Relaxed point defects in MgMoO4 (P2/c)

Each is one defect in a periodic cell, named by the atoms that it adds and removes. Nearby atoms may have rearranged, and its site needn't be the most stable one. Unless it was free, the lattice is the bulk crystal's, which may come from another functional.

Ti in place of one Mg atom (Mg15Mo16O64Ti, charge +2), loosely relaxed in r2SCAN:
96
Lattice="9.3801 -5.7002 0.0075 -9.3801 -5.7002 -0.0075 0.0024 -5.7002 -9.7688" pbc="T T T"
O -3.337 -14.849 -9.486
O -3.368 -9.142 -9.478
O 1.335 -9.147 -9.478
O 1.214 -14.939 -9.413
O -3.541 -12.073 -9.292
O 1.139 -12.102 -9.289
O 5.835 -12.096 -9.289
O 1.12 -6.347 -9.256
Mo -2.328 -13.145 -8.596
Mg 4.692 -10.38 -8.558
Mo -2.343 -7.47 -8.558
Ti 0.004 -16.038 -8.548
Mo 2.332 -13.146 -8.502
Mg -4.686 -10.38 -8.541
Mg 0.002 -10.371 -8.549
Mo 2.349 -7.47 -8.542
O -5.829 -12.097 -7.81
O -1.134 -12.103 -7.81
O 3.547 -12.073 -7.807
O -1.116 -6.347 -7.84
O -1.211 -14.94 -7.687
O -6.038 -9.149 -7.621
O -1.331 -9.146 -7.619
O 3.373 -9.142 -7.621
O 1.324 -13.606 -7.011
O 6.1 -7.986 -7.044
O -3.347 -7.926 -7.037
O 1.334 -7.93 -7.038
O -3.542 -10.717 -6.852
O 5.858 -10.701 -6.862
O 1.103 -4.957 -6.927
O 1.155 -10.692 -6.849
Mg -0.013 -12.383 -6.09
Mo -7.014 -9.606 -6.088
Mo -2.343 -9.638 -6.109
Mo 2.363 -9.626 -6.107
Mg -4.696 -6.727 -6.109
Mg -0.009 -6.71 -6.118
Mg 4.724 -6.732 -6.118
Mo 6.986 -9.619 -6.046
O -5.852 -10.725 -5.383
O -1.138 -10.706 -5.363
O 3.56 -10.717 -5.375
O -1.155 -4.998 -5.381
O -6.032 -7.974 -5.2
O -1.323 -7.94 -5.177
O 3.366 -7.931 -5.183
O 8.04 -7.946 -5.163
O -8.059 -9.171 -4.608
O -3.355 -9.174 -4.593
O 1.351 -9.155 -4.583
O 5.995 -9.207 -4.581
O 1.153 -12.096 -4.398
O -3.548 -6.412 -4.411
O 1.145 -6.36 -4.433
O 5.843 -6.421 -4.402
Mg 4.692 -10.469 -3.661
Mg -4.688 -10.419 -3.668
Mg 0.017 -10.389 -3.668
Mo -7.044 -7.482 -3.657
Mo -2.334 -7.482 -3.68
Mo 2.322 -7.457 -3.697
Mg -0.015 -4.689 -3.662
Mo 7.062 -7.456 -3.626
O -1.141 -12.061 -2.898
O -5.829 -6.413 -2.927
O -1.149 -6.396 -2.933
O 3.541 -6.422 -2.921
O -6.024 -9.175 -2.744
O -1.318 -9.171 -2.729
O 3.388 -9.208 -2.741
O -1.348 -3.455 -2.747
O 1.344 -7.946 -2.159
O 1.326 -2.239 -2.153
O -3.345 -7.972 -2.138
O 6.018 -7.93 -2.139
O -3.557 -5.017 -1.954
O 1.14 -5.005 -1.966
O 1.158 -10.698 -1.947
O 5.854 -5.025 -1.947
Mo 2.397 -9.62 -1.274
Mo -2.362 -9.609 -1.25
Mg -4.682 -6.726 -1.228
Mg 0.016 -6.683 -1.239
Mg 4.659 -6.732 -1.203
Mo -2.36 -3.925 -1.221
Mo 2.345 -3.937 -1.219
Mg 0.011 -1.008 -1.211
O -5.856 -5.001 -0.466
O -1.152 -4.992 -0.481
O 3.543 -5.017 -0.477
O -1.101 -10.659 -0.402
O 3.283 -7.986 -0.277
O -1.322 -7.908 -0.319
O -1.33 -2.23 -0.292
O 3.351 -2.226 -0.293

Ti in place of one Mg atom (Mg15Mo16O64Ti, atomic moments summing to 1.9 μB), loosely relaxed in r2SCAN:
96
Lattice="9.3801 -5.7002 0.0075 -9.3801 -5.7002 -0.0075 0.0024 -5.7002 -9.7688" pbc="T T T"
O -3.343 -14.85 -9.454
O 1.334 -9.154 -9.471
O -3.369 -9.146 -9.482
O 1.249 -14.929 -9.427
O -3.541 -12.081 -9.301
O 1.143 -12.112 -9.288
O 5.818 -12.092 -9.275
O 1.115 -6.345 -9.227
Mo -2.339 -13.169 -8.589
Mg -4.703 -10.398 -8.564
Mo -2.351 -7.488 -8.558
Ti 0.005 -16.084 -8.547
Mo 2.343 -13.17 -8.508
Mg 0.004 -10.393 -8.548
Mg 4.704 -10.395 -8.537
Mo 2.357 -7.491 -8.537
O -1.123 -6.34 -7.864
O -5.808 -12.094 -7.828
O -1.137 -12.111 -7.809
O 3.547 -12.08 -7.802
O -1.244 -14.927 -7.671
O -6.029 -9.15 -7.65
O -1.328 -9.153 -7.623
O 3.369 -9.146 -7.618
O 1.328 -13.609 -7.012
O 6.081 -7.971 -7.029
O -3.356 -7.936 -7.021
O 1.322 -7.94 -7.019
O -3.546 -10.715 -6.864
O 1.108 -4.932 -6.919
O 1.143 -10.702 -6.849
O 5.842 -10.711 -6.835
Mg -0.016 -12.386 -6.101
Mo -6.992 -9.601 -6.081
Mo -2.354 -9.63 -6.115
Mo 2.344 -9.621 -6.106
Mo 7.019 -9.619 -6.06
Mg -4.687 -6.705 -6.103
Mg -0.002 -6.689 -6.127
Mg 4.71 -6.718 -6.125
O -5.834 -10.736 -5.365
O -1.145 -10.702 -5.366
O 3.548 -10.708 -5.371
O -1.134 -5.009 -5.377
O -6.033 -7.958 -5.203
O -1.32 -7.931 -5.188
O 3.371 -7.938 -5.182
O 8.05 -7.945 -5.161
O -8.052 -9.16 -4.578
O -3.361 -9.173 -4.599
O 1.336 -9.159 -4.586
O 6.01 -9.187 -4.565
O 1.138 -12.087 -4.404
O -3.544 -6.417 -4.398
O 1.149 -6.379 -4.428
O 5.836 -6.412 -4.41
Mg -4.689 -10.418 -3.668
Mg 0.003 -10.395 -3.663
Mg 4.691 -10.443 -3.663
Mo -7.065 -7.483 -3.661
Mo -2.311 -7.483 -3.674
Mo 2.342 -7.466 -3.685
Mg 0.004 -4.694 -3.662
Mo 7.043 -7.467 -3.638
O -1.144 -12.082 -2.904
O -5.831 -6.414 -2.943
O -1.133 -6.386 -2.925
O 3.551 -6.412 -2.913
O -1.323 -9.157 -2.762
O 3.374 -9.187 -2.759
O -6.013 -9.169 -2.74
O -1.336 -3.46 -2.742
O 1.336 -7.943 -2.161
O -3.345 -7.957 -2.137
O 6.014 -7.934 -2.139
O 1.321 -2.232 -2.145
O -3.545 -5.008 -1.961
O 1.147 -5 -1.958
O 5.84 -5.031 -1.958
O 1.136 -10.71 -1.95
Mo -2.382 -9.6 -1.254
Mo 2.364 -9.618 -1.264
Mg -4.695 -6.707 -1.236
Mg 0.023 -6.683 -1.228
Mg 4.668 -6.719 -1.195
Mo -2.345 -3.922 -1.222
Mo 2.361 -3.924 -1.211
Mg 0.007 -0.991 -1.2
O -5.839 -5.01 -0.495
O -1.145 -5.001 -0.477
O 3.553 -5.019 -0.47
O -1.109 -10.646 -0.426
O 3.299 -7.973 -0.293
O -1.325 -7.909 -0.318
O -1.324 -2.238 -0.304
O 3.355 -2.239 -0.317

Ti in place of one Mg atom (Mg15Mo16O64Ti, charge +1, atomic moments summing to 0.9 μB), loosely relaxed in r2SCAN:
96
Lattice="9.3801 -5.7002 0.0075 -9.3801 -5.7002 -0.0075 0.0024 -5.7002 -9.7688" pbc="T T T"
O -3.342 -14.848 -9.469
O 1.339 -9.153 -9.475
O -3.36 -9.141 -9.481
O 1.245 -14.929 -9.422
O -3.543 -12.076 -9.297
O 1.146 -12.11 -9.289
O 5.838 -12.1 -9.286
O 1.124 -6.356 -9.258
Mo -2.335 -13.16 -8.598
Mg -4.696 -10.384 -8.563
Mg 0.006 -10.386 -8.552
Mo -2.34 -7.476 -8.56
Ti 0.002 -16.052 -8.543
Mo 2.348 -13.161 -8.506
Mg 4.705 -10.385 -8.545
Mo 2.354 -7.474 -8.546
O -1.107 -6.347 -7.855
O -5.825 -12.1 -7.817
O -1.136 -12.109 -7.815
O 3.554 -12.075 -7.808
O -1.233 -14.924 -7.686
O -6.024 -9.146 -7.644
O -1.327 -9.149 -7.629
O 3.372 -9.143 -7.624
O 1.332 -13.608 -7.012
O 6.092 -7.975 -7.035
O -3.34 -7.925 -7.031
O 1.333 -7.93 -7.039
O -3.542 -10.712 -6.867
O 1.152 -10.695 -6.854
O 5.853 -10.708 -6.851
O 1.127 -4.946 -6.938
Mg -0.012 -12.385 -6.102
Mo -6.997 -9.599 -6.082
Mo -2.348 -9.634 -6.117
Mo 2.357 -9.625 -6.11
Mo 7.007 -9.615 -6.056
Mg -4.686 -6.713 -6.106
Mg 0.001 -6.697 -6.119
Mg 4.723 -6.725 -6.12
O -5.834 -10.725 -5.383
O -1.139 -10.702 -5.371
O 3.555 -10.713 -5.375
O -1.133 -5.002 -5.392
O -6.029 -7.964 -5.203
O -1.319 -7.934 -5.187
O 3.371 -7.934 -5.189
O 8.051 -7.943 -5.158
O -8.056 -9.161 -4.588
O -3.355 -9.173 -4.603
O 1.345 -9.155 -4.594
O 6.005 -9.195 -4.574
O 1.143 -12.088 -4.406
O -3.542 -6.414 -4.403
O 1.155 -6.37 -4.433
O 5.842 -6.413 -4.407
Mg -4.686 -10.416 -3.67
Mg 0.013 -10.387 -3.669
Mg 4.687 -10.448 -3.661
Mo -7.06 -7.481 -3.664
Mo -2.316 -7.48 -3.677
Mo 2.339 -7.463 -3.691
Mg -0.004 -4.69 -3.67
Mo 7.056 -7.459 -3.635
O -1.144 -12.065 -2.902
O -5.829 -6.416 -2.944
O -1.136 -6.385 -2.932
O 3.55 -6.41 -2.921
O -1.316 -9.16 -2.753
O 3.377 -9.188 -2.754
O -6.017 -9.173 -2.739
O -1.337 -3.454 -2.746
O 1.337 -7.942 -2.167
O -3.343 -7.962 -2.139
O 6.022 -7.931 -2.137
O 1.327 -2.234 -2.146
O -3.546 -5.01 -1.961
O 1.147 -5.002 -1.965
O 5.848 -5.024 -1.952
O 1.14 -10.705 -1.947
Mo -2.368 -9.601 -1.257
Mo 2.37 -9.616 -1.268
Mg -4.69 -6.711 -1.237
Mg 0.022 -6.683 -1.235
Mg 4.665 -6.728 -1.206
Mo -2.349 -3.924 -1.226
Mo 2.356 -3.935 -1.217
Mg 0.009 -0.994 -1.213
O -5.845 -5.009 -0.489
O -1.145 -4.994 -0.482
O 3.552 -5.015 -0.471
O -1.114 -10.648 -0.403
O 3.297 -7.974 -0.291
O -1.322 -7.906 -0.323
O -1.32 -2.231 -0.298
O 3.352 -2.229 -0.302

Ti in place of one Mg atom (Mg15Mo16O64Ti, charge +2), loosely relaxed in HSE06:
96
Lattice="9.3801 -5.7002 0.0075 -9.3801 -5.7002 -0.0075 0.0024 -5.7002 -9.7688" pbc="T T T"
O -3.328 -14.848 -9.5
O -3.36 -9.137 -9.486
O 1.344 -9.143 -9.488
O 1.208 -14.948 -9.403
O -3.528 -12.091 -9.278
O 1.148 -12.115 -9.277
O 5.846 -12.111 -9.278
O 1.129 -6.353 -9.245
Mo -2.319 -13.152 -8.6
Mg 4.688 -10.366 -8.56
Mo -2.34 -7.469 -8.556
Ti 0.004 -16.023 -8.549
Mo 2.323 -13.153 -8.498
Mg -4.682 -10.367 -8.538
Mg 0.002 -10.351 -8.549
Mo 2.346 -7.468 -8.543
O -1.124 -6.354 -7.852
O -5.84 -12.112 -7.821
O -1.142 -12.115 -7.823
O 3.533 -12.092 -7.822
O -1.204 -14.948 -7.696
O -6.047 -9.148 -7.606
O -1.339 -9.143 -7.609
O 3.365 -9.138 -7.612
O 6.12 -7.994 -7.055
O 1.343 -7.93 -7.051
O 1.33 -13.603 -7.018
O -3.338 -7.926 -7.05
O 5.869 -10.685 -6.853
O 1.103 -4.938 -6.927
O -3.53 -10.705 -6.839
O 1.167 -10.672 -6.835
Mg -0.016 -12.392 -6.087
Mo -7.019 -9.604 -6.091
Mo -2.343 -9.632 -6.111
Mo 2.367 -9.619 -6.109
Mg 4.729 -6.75 -6.119
Mg -4.698 -6.747 -6.11
Mg -0.009 -6.721 -6.122
Mo 6.983 -9.614 -6.045
O -5.868 -10.709 -5.395
O -1.148 -10.69 -5.376
O 3.551 -10.704 -5.388
O -1.167 -4.978 -5.393
O -6.045 -7.979 -5.194
O -1.33 -7.94 -5.166
O 3.357 -7.931 -5.176
O 8.031 -7.948 -5.15
O -8.051 -9.169 -4.617
O -3.346 -9.173 -4.605
O 1.362 -9.152 -4.593
O 6.002 -9.214 -4.593
O 1.164 -12.11 -4.385
O -3.538 -6.432 -4.399
O 1.153 -6.375 -4.422
O 5.854 -6.438 -4.388
Mg 4.692 -10.467 -3.661
Mg -4.688 -10.405 -3.669
Mg 0.018 -10.373 -3.668
Mo -7.046 -7.49 -3.657
Mo -2.333 -7.49 -3.68
Mo 2.319 -7.463 -3.699
Mg -0.015 -4.673 -3.662
Mo 7.064 -7.462 -3.623
O -1.15 -12.076 -2.908
O -5.839 -6.433 -2.94
O -1.161 -6.41 -2.946
O 3.529 -6.438 -2.934
O -6.032 -9.174 -2.732
O -1.326 -9.169 -2.719
O 3.381 -9.215 -2.729
O -1.359 -3.452 -2.736
O 1.353 -7.947 -2.171
O 1.332 -2.239 -2.164
O -3.333 -7.978 -2.144
O 6.026 -7.931 -2.147
O 1.151 -4.989 -1.952
O 1.17 -10.678 -1.936
O -3.548 -5.003 -1.94
O 5.87 -5.008 -1.934
Mo 2.401 -9.614 -1.276
Mo -2.357 -9.605 -1.247
Mg 4.654 -6.75 -1.203
Mg -4.68 -6.746 -1.227
Mg 0.018 -6.692 -1.242
Mo -2.364 -3.919 -1.219
Mo 2.346 -3.93 -1.217
Mg 0.012 -1.019 -1.207
O -5.867 -4.985 -0.475
O -1.164 -4.973 -0.493
O 3.532 -5.005 -0.49
O -1.101 -10.639 -0.402
O 3.262 -7.994 -0.267
O -1.328 -7.903 -0.312
O -1.339 -2.23 -0.28
O 3.341 -2.226 -0.281

Ti in place of one Mg atom (Mg15Mo16O64Ti, charge +1, atomic moments summing to 0.9 μB), loosely relaxed in HSE06:
96
Lattice="9.3801 -5.7002 0.0075 -9.3801 -5.7002 -0.0075 0.0024 -5.7002 -9.7688" pbc="T T T"
O -3.36 -9.141 -9.492
O 1.337 -9.146 -9.473
O 1.245 -14.921 -9.421
O -3.317 -14.839 -9.367
O -3.551 -12.085 -9.276
O 1.155 -12.116 -9.273
O 5.85 -12.117 -9.268
O 1.132 -6.35 -9.242
Ti -0.077 -16.01 -8.648
Mo -2.365 -13.197 -8.612
Mo -2.327 -7.468 -8.556
Mo 2.335 -13.163 -8.508
Mg -4.683 -10.384 -8.548
Mg -0.01 -10.388 -8.545
Mg 4.712 -10.37 -8.54
Mo 2.335 -7.469 -8.541
O -1.157 -12.157 -7.832
O -5.844 -12.121 -7.818
O 3.543 -12.105 -7.813
O -1.121 -6.356 -7.839
O -1.194 -14.941 -7.655
O -6.037 -9.155 -7.612
O -1.346 -9.152 -7.635
O 3.361 -9.147 -7.605
O -3.336 -7.939 -7.052
O 1.341 -13.612 -7.02
O 6.113 -7.991 -7.003
O 1.341 -7.931 -7.045
O -3.538 -10.722 -6.851
O 1.116 -4.944 -6.917
O 1.165 -10.678 -6.835
O 5.874 -10.703 -6.821
Mg -0.029 -12.399 -6.108
Mo -7.034 -9.619 -6.107
Mo -2.358 -9.641 -6.13
Mo 2.367 -9.629 -6.106
Mg -4.684 -6.759 -6.091
Mg 0.012 -6.677 -6.134
Mg 4.725 -6.746 -6.113
Mo 6.99 -9.613 -6.044
O -5.864 -10.71 -5.398
O -1.15 -10.686 -5.394
O 3.55 -10.71 -5.381
O -1.154 -4.969 -5.379
O -6.045 -7.973 -5.182
O -1.311 -7.919 -5.205
O 3.36 -7.939 -5.177
O 8.04 -7.943 -5.128
O -8.047 -9.17 -4.612
O -3.346 -9.176 -4.639
O 1.366 -9.154 -4.592
O 6.011 -9.214 -4.577
O 1.153 -12.11 -4.393
O -3.524 -6.461 -4.384
O 1.162 -6.376 -4.423
O 5.849 -6.435 -4.384
Mg 4.699 -10.482 -3.66
Mg -4.698 -10.399 -3.682
Mg 0.004 -10.361 -3.67
Mo -7.055 -7.486 -3.662
Mo -2.253 -7.492 -3.694
Mo 2.325 -7.463 -3.695
Mg -0.009 -4.662 -3.655
Mo 7.063 -7.455 -3.618
O -1.159 -12.059 -2.908
O -5.846 -6.431 -2.936
O -1.129 -6.375 -2.946
O 3.531 -6.432 -2.938
O -1.306 -9.117 -2.812
O -6.036 -9.172 -2.723
O 3.388 -9.203 -2.725
O -1.354 -3.441 -2.73
O -3.337 -7.965 -2.157
O 1.36 -7.939 -2.171
O 1.324 -2.23 -2.158
O 6.029 -7.932 -2.136
O 1.184 -10.669 -1.951
O -3.543 -5.006 -1.945
O 1.151 -4.986 -1.944
O 5.808 -5.017 -1.926
Mo 2.4 -9.613 -1.264
Mo -2.444 -9.543 -1.315
Mg -4.681 -6.742 -1.228
Mg 0.015 -6.7 -1.23
Mg 4.665 -6.728 -1.204
Mo -2.365 -3.922 -1.221
Mo 2.344 -3.926 -1.207
Mg -0.007 -0.969 -1.206
O -5.86 -4.991 -0.478
O -1.161 -4.972 -0.495
O 3.524 -4.997 -0.47
O -1.042 -10.639 -0.384
O 3.292 -7.979 -0.276
O -1.338 -7.901 -0.317
O -1.336 -2.227 -0.28
O 3.332 -2.226 -0.281

Ti in place of one Mg atom (Mg15Mo16O64Ti, atomic moments summing to 1.9 μB), loosely relaxed in HSE06:
96
Lattice="9.3801 -5.7002 0.0075 -9.3801 -5.7002 -0.0075 0.0024 -5.7002 -9.7688" pbc="T T T"
O -3.346 -14.865 -9.503
O 1.328 -14.876 -9.451
O -3.371 -9.168 -9.492
O 1.345 -9.134 -9.474
O -3.497 -12.129 -9.304
O 1.157 -12.091 -9.286
O 5.836 -12.118 -9.27
O 1.053 -6.314 -9.209
Ti 0.029 -16.163 -8.578
Mo -2.303 -13.185 -8.583
Mg -4.699 -10.419 -8.554
Mg 0.007 -10.341 -8.557
Mo 2.326 -13.161 -8.54
Mg 4.673 -10.371 -8.541
Mo -2.361 -7.491 -8.544
Mo 2.37 -7.516 -8.474
O -5.77 -12.1 -7.869
O -1.136 -12.119 -7.821
O 3.532 -12.107 -7.813
O -1.183 -6.396 -7.797
O -1.275 -14.938 -7.662
O -6.013 -9.161 -7.605
O -1.356 -9.164 -7.614
O 3.351 -9.131 -7.586
O 1.333 -13.628 -7.055
O -3.366 -7.958 -7.038
O 1.284 -7.965 -6.989
O 6.09 -7.98 -7.048
O -3.526 -10.724 -6.845
O 1.143 -10.694 -6.838
O 5.853 -10.703 -6.838
O 1.164 -4.966 -6.836
Mg -0.002 -12.41 -6.107
Mo -6.986 -9.608 -6.099
Mo -2.361 -9.64 -6.11
Mo 2.311 -9.614 -6.09
Mo 7.015 -9.63 -6.084
Mg 4.704 -6.761 -6.136
Mg -4.702 -6.73 -6.107
Mg 0.003 -6.715 -6.095
O -5.831 -10.711 -5.377
O -1.158 -10.689 -5.37
O 3.532 -10.674 -5.383
O -1.152 -4.977 -5.368
O -6.036 -7.949 -5.205
O -1.336 -7.935 -5.165
O 3.347 -7.93 -5.154
O 8.049 -7.944 -5.155
O -3.358 -9.173 -4.613
O 1.336 -9.16 -4.573
O 6.02 -9.187 -4.608
O -8.029 -9.148 -4.61
O 1.152 -12.089 -4.415
O -3.535 -6.428 -4.399
O 1.157 -6.388 -4.388
O 5.857 -6.439 -4.397
Mg -4.694 -10.394 -3.672
Mg -0.004 -10.38 -3.655
Mg 4.675 -10.413 -3.667
Mo -7.062 -7.476 -3.68
Mo -2.32 -7.476 -3.671
Mo 2.343 -7.461 -3.659
Mo 7.061 -7.474 -3.642
Mg 0.027 -4.647 -3.643
O -5.848 -6.413 -2.968
O -1.148 -12.098 -2.912
O -1.153 -6.395 -2.933
O 3.54 -6.407 -2.924
O -1.344 -9.155 -2.753
O -6.018 -9.156 -2.748
O 3.364 -9.164 -2.724
O -1.352 -3.453 -2.735
O -3.338 -7.954 -2.151
O 1.344 -7.926 -2.154
O 1.314 -2.22 -2.204
O 6.029 -7.936 -2.148
O -3.54 -4.997 -1.964
O 5.849 -5.01 -1.967
O 1.158 -10.67 -1.948
O 1.168 -4.933 -1.933
Mo -2.379 -9.607 -1.254
Mo 2.37 -9.616 -1.235
Mg -4.714 -6.751 -1.241
Mg 0.028 -6.668 -1.236
Mg 4.671 -6.73 -1.207
Mo -2.366 -3.922 -1.226
Mo 2.404 -3.878 -1.191
Mg 0.037 -1.031 -1.174
O -1.149 -10.652 -0.486
O -5.842 -4.998 -0.512
O -1.164 -4.974 -0.492
O 3.556 -5.01 -0.48
O 3.321 -2.241 -0.381
O 3.326 -7.956 -0.281
O -1.308 -7.929 -0.301
O -1.351 -2.236 -0.271

Sc in place of one Mg atom (Mg15Mo16O64Sc, charge +1), loosely relaxed in r2SCAN:
96
Lattice="9.3801 -5.7002 0.0075 -9.3801 -5.7002 -0.0075 0.0024 -5.7002 -9.7688" pbc="T T T"
O -3.36 -14.861 -9.485
O 1.338 -14.848 -9.496
O -3.356 -9.157 -9.475
O 1.333 -9.162 -9.483
O -3.545 -12.088 -9.299
O 1.153 -12.09 -9.293
O 5.839 -12.095 -9.285
O 1.144 -6.392 -9.296
Mo -2.35 -13.16 -8.551
Mg -4.68 -10.393 -8.55
Mo -2.354 -7.485 -8.554
Sc 0.003 -16.046 -8.55
Mo 2.355 -13.159 -8.548
Mg 0.002 -10.388 -8.549
Mg 4.685 -10.393 -8.548
Mo 2.359 -7.485 -8.545
O -5.833 -12.095 -7.814
O -1.147 -12.09 -7.806
O 3.55 -12.089 -7.799
O -1.139 -6.392 -7.802
O -1.333 -14.849 -7.603
O -6.016 -9.161 -7.623
O -1.329 -9.161 -7.616
O 3.361 -9.157 -7.624
O 1.318 -13.652 -7.053
O -3.36 -7.939 -7.037
O 1.33 -7.942 -7.042
O 6.023 -7.942 -7.028
O -3.543 -10.712 -6.852
O 1.149 -10.709 -6.847
O 5.829 -10.701 -6.845
O 1.16 -5.019 -6.831
Mg -0.002 -12.409 -6.105
Mo -7.004 -9.612 -6.093
Mo -2.342 -9.637 -6.105
Mo 2.347 -9.629 -6.105
Mo 6.992 -9.624 -6.057
Mg -4.691 -6.711 -6.109
Mg 0.001 -6.725 -6.097
Mg 4.697 -6.703 -6.102
O -5.824 -10.709 -5.366
O -1.141 -10.712 -5.362
O 3.548 -10.708 -5.365
O -1.161 -5.003 -5.367
O -6.022 -7.947 -5.193
O -1.326 -7.942 -5.175
O 3.356 -7.929 -5.187
O 8.038 -7.941 -5.162
O -8.049 -9.16 -4.604
O -3.357 -9.165 -4.593
O 1.335 -9.157 -4.591
O 5.997 -9.168 -4.571
O 1.149 -12.096 -4.406
O -3.545 -6.398 -4.411
O 1.141 -6.375 -4.412
O 5.838 -6.397 -4.398
Mg -4.689 -10.398 -3.669
Mg 0.005 -10.389 -3.665
Mg 4.691 -10.432 -3.661
Mo -7.038 -7.474 -3.664
Mo -2.338 -7.475 -3.672
Mo 2.338 -7.458 -3.682
Mg -0.002 -4.691 -3.664
Mo 7.045 -7.457 -3.64
O -1.137 -12.076 -2.918
O -5.831 -6.398 -2.927
O -1.145 -6.395 -2.925
O 3.546 -6.398 -2.924
O 3.386 -9.168 -2.751
O -6.021 -9.165 -2.744
O -1.328 -9.159 -2.733
O -1.332 -3.457 -2.739
O 1.345 -7.94 -2.161
O 1.329 -2.242 -2.154
O -3.355 -7.946 -2.144
O 6.027 -7.929 -2.135
O 1.163 -10.702 -1.963
O -3.546 -5.008 -1.964
O 1.144 -5.011 -1.967
O 5.826 -5.008 -1.963
Mo 2.39 -9.624 -1.265
Mo -2.373 -9.611 -1.244
Mg -4.687 -6.711 -1.227
Mg 0.005 -6.71 -1.224
Mg 4.686 -6.703 -1.22
Mo -2.343 -3.929 -1.225
Mo 2.344 -3.937 -1.223
Mg 0.002 -1.024 -1.232
O -1.158 -10.719 -0.497
O -5.827 -5.001 -0.484
O -1.146 -5.009 -0.482
O 3.546 -5.012 -0.477
O -1.315 -7.952 -0.276
O 3.36 -7.943 -0.294
O -1.327 -2.242 -0.288
O 3.363 -2.238 -0.292

Sc in place of one Mg atom (Mg15Mo16O64Sc, charge -1), loosely relaxed in r2SCAN:
96
Lattice="9.3801 -5.7002 0.0075 -9.3801 -5.7002 -0.0075 0.0024 -5.7002 -9.7688" pbc="T T T"
O -3.357 -14.849 -9.473
O 1.347 -14.848 -9.496
O -3.351 -9.152 -9.473
O 1.333 -9.157 -9.473
O -3.551 -12.077 -9.3
O 1.151 -12.089 -9.291
O 5.838 -12.09 -9.288
O 1.146 -6.388 -9.296
Mo -2.354 -13.17 -8.557
Mg -4.68 -10.398 -8.558
Mg 0.007 -10.406 -8.553
Mo -2.348 -7.487 -8.563
Sc 0.009 -16.047 -8.55
Mo 2.366 -13.17 -8.548
Mg 4.696 -10.398 -8.547
Mo 2.363 -7.49 -8.543
O -5.822 -12.09 -7.823
O -1.139 -12.09 -7.815
O 3.568 -12.078 -7.809
O -1.13 -6.39 -7.805
O -1.329 -14.845 -7.603
O -1.319 -9.159 -7.63
O 3.367 -9.152 -7.632
O -6.008 -9.15 -7.639
O 1.321 -13.649 -7.05
O -3.354 -7.939 -7.037
O 1.331 -7.939 -7.033
O 6.02 -7.939 -7.018
O -3.541 -10.71 -6.857
O 1.149 -10.708 -6.849
O 5.826 -10.702 -6.841
O 1.149 -5.016 -6.831
Mg -0.004 -12.402 -6.115
Mo -6.998 -9.594 -6.089
Mo -2.338 -9.626 -6.113
Mo 2.349 -9.621 -6.108
Mo 6.999 -9.612 -6.057
Mg -4.684 -6.701 -6.113
Mg 0.008 -6.699 -6.101
Mg 4.7 -6.687 -6.103
O -5.805 -10.711 -5.377
O -1.132 -10.709 -5.371
O 3.555 -10.705 -5.368
O -1.149 -5 -5.363
O -6.017 -7.945 -5.199
O -1.315 -7.937 -5.189
O 3.368 -7.931 -5.197
O 8.044 -7.937 -5.165
O -3.355 -9.158 -4.598
O 1.334 -9.15 -4.595
O 5.997 -9.159 -4.561
O -8.051 -9.149 -4.588
O 1.14 -12.086 -4.415
O -3.545 -6.396 -4.413
O 1.146 -6.371 -4.412
O 5.838 -6.385 -4.4
Mg -4.686 -10.395 -3.672
Mg 0.011 -10.394 -3.668
Mg 4.695 -10.435 -3.665
Mo -7.044 -7.475 -3.668
Mo -2.327 -7.475 -3.677
Mo 2.35 -7.461 -3.684
Mg 0.007 -4.695 -3.665
Mo 7.042 -7.459 -3.643
O -1.133 -12.071 -2.923
O -5.821 -6.396 -2.937
O -1.13 -6.386 -2.925
O 3.556 -6.384 -2.932
O -1.316 -9.15 -2.752
O 3.396 -9.158 -2.769
O -6.014 -9.157 -2.745
O -1.32 -3.45 -2.741
O 1.345 -7.937 -2.164
O -3.351 -7.942 -2.147
O 6.024 -7.93 -2.133
O 1.327 -2.235 -2.148
O 1.16 -10.7 -1.968
O -3.542 -5.004 -1.969
O 1.142 -5.008 -1.961
O 5.819 -5.007 -1.96
Mo -2.366 -9.596 -1.252
Mo 2.396 -9.611 -1.27
Mg -4.687 -6.7 -1.232
Mg 0.014 -6.7 -1.222
Mg 4.688 -6.687 -1.227
Mo -2.336 -3.92 -1.23
Mo 2.352 -3.924 -1.22
Mg 0.006 -0.996 -1.233
O -1.14 -10.717 -0.499
O -5.811 -5.004 -0.497
O -1.139 -5.008 -0.486
O 3.554 -5.012 -0.478
O -1.308 -7.949 -0.286
O 3.368 -7.942 -0.315
O -1.319 -2.237 -0.302
O 3.366 -2.24 -0.303
